Relaxed crystal structures

Cs2Ag2ZrS4 (C222), relaxed in HSEsol:
{"group": "C222", "cell": {"a": 6.082, "b": 13.869, "c": 6.064}, "sites": [["Cs", "4k", 0.25, 0.25, 0.2688], ["Ag", "2a", 0, 0, 0], ["Ag", "2c", 0.5, 0, 0.5], ["Zr", "2b", 0, 0.5, 0], ["S", "8l", 0.2273, 0.3988, 0.7732]]}

ZrS3 (P21/m), relaxed in HSEsol:
{"group": "P2_1/m", "cell": {"a": 5.1, "b": 3.604, "c": 9.13, "beta": 97.35}, "sites": [["Zr", "2e", 0.2846, 0.25, 0.6513], ["S", "2e", 0.7623, 0.25, 0.5535], ["S", "2e", 0.4747, 0.25, 0.1777], ["S", "2e", 0.8777, 0.25, 0.1778]]}

Ag2S (Cmcm), relaxed in HSEsol:
{"group": "Cmcm", "cell": {"a": 4.622, "b": 7.048, "c": 7.499}, "sites": [["Ag", "4a", 0, 0, 0], ["Ag", "4c", 0, 0.4182, 0.25], ["S", "4c", 0, 0.7909, 0.25]]}

Ag2ZrS3 (C2/m), relaxed in HSEsol:
{"group": "C2/m", "cell": {"a": 6.552, "b": 11.357, "c": 6.641, "beta": 109.51}, "sites": [["Zr", "4g", 0, 0.1692, 0], ["Ag", "2b", 0, 0.5, 0], ["Ag", "2c", 0, 0, 0.5], ["Ag", "4h", 0, 0.6576, 0.5], ["S", "4i", 0.2185, 0, 0.2355], ["S", "8j", 0.2578, 0.3204, 0.232]]}

ZrS4 (P4/nbm), relaxed in HSEsol:
{"group": "P4/nbm", "origin": 1, "cell": {"a": 5.55, "c": 6.566}, "sites": [["Zr", "2a", 0, 0, 0], ["S", "8m", 0.1321, 0.6321, 0.2312]]}

Ag4ZrS4 (P-43m), relaxed in HSEsol:
{"group": "P-43m", "cell": {"a": 5.684}, "sites": [["Zr", "1a", 0, 0, 0], ["S", "4e", 0.2421, 0.2421, 0.2421], ["Ag", "4e", 0.6956, 0.6956, 0.6956]]}

AgS (Cmce), relaxed in HSEsol:
{"group": "Cmce", "cell": {"a": 7.218, "b": 5.746, "c": 8.072}, "sites": [["Ag", "8e", 0.25, 0.1304, 0.25], ["S", "8f", 0, 0.1626, 0.0598]]}

Ag2ZrS3 (P31m), relaxed in HSEsol:
{"group": "P31m", "cell": {"a": 6.656, "c": 6.547}, "sites": [["Zr", "2b", "1/3", "2/3", 0], ["S", "3c", 0.3735, 0, 0.2177], ["S", "3c", 0.6308, 0, 0.7778], ["Ag", "3c", 0.2807, 0, 0.5838], ["Ag", "1a", 0, 0, 0.2158]]}

Ag2S (Cmcm), relaxed in HSEsol:
{"group": "Cmcm", "cell": {"a": 5.814, "b": 7.655, "c": 6.229}, "sites": [["Ag", "8d", 0.25, 0.25, 0], ["S", "4c", 0, 0.3914, 0.25]]}

Ag4ZrS4 (I-42m), relaxed in HSEsol:
{"group": "I-42m", "cell": {"a": 6.037, "c": 11.134}, "sites": [["Zr", "2a", 0, 0, 0], ["Ag", "4c", 0, 0.5, 0], ["Ag", "4e", 0, 0, 0.2768], ["S", "8i", 0.2309, 0.2309, 0.1249]]}
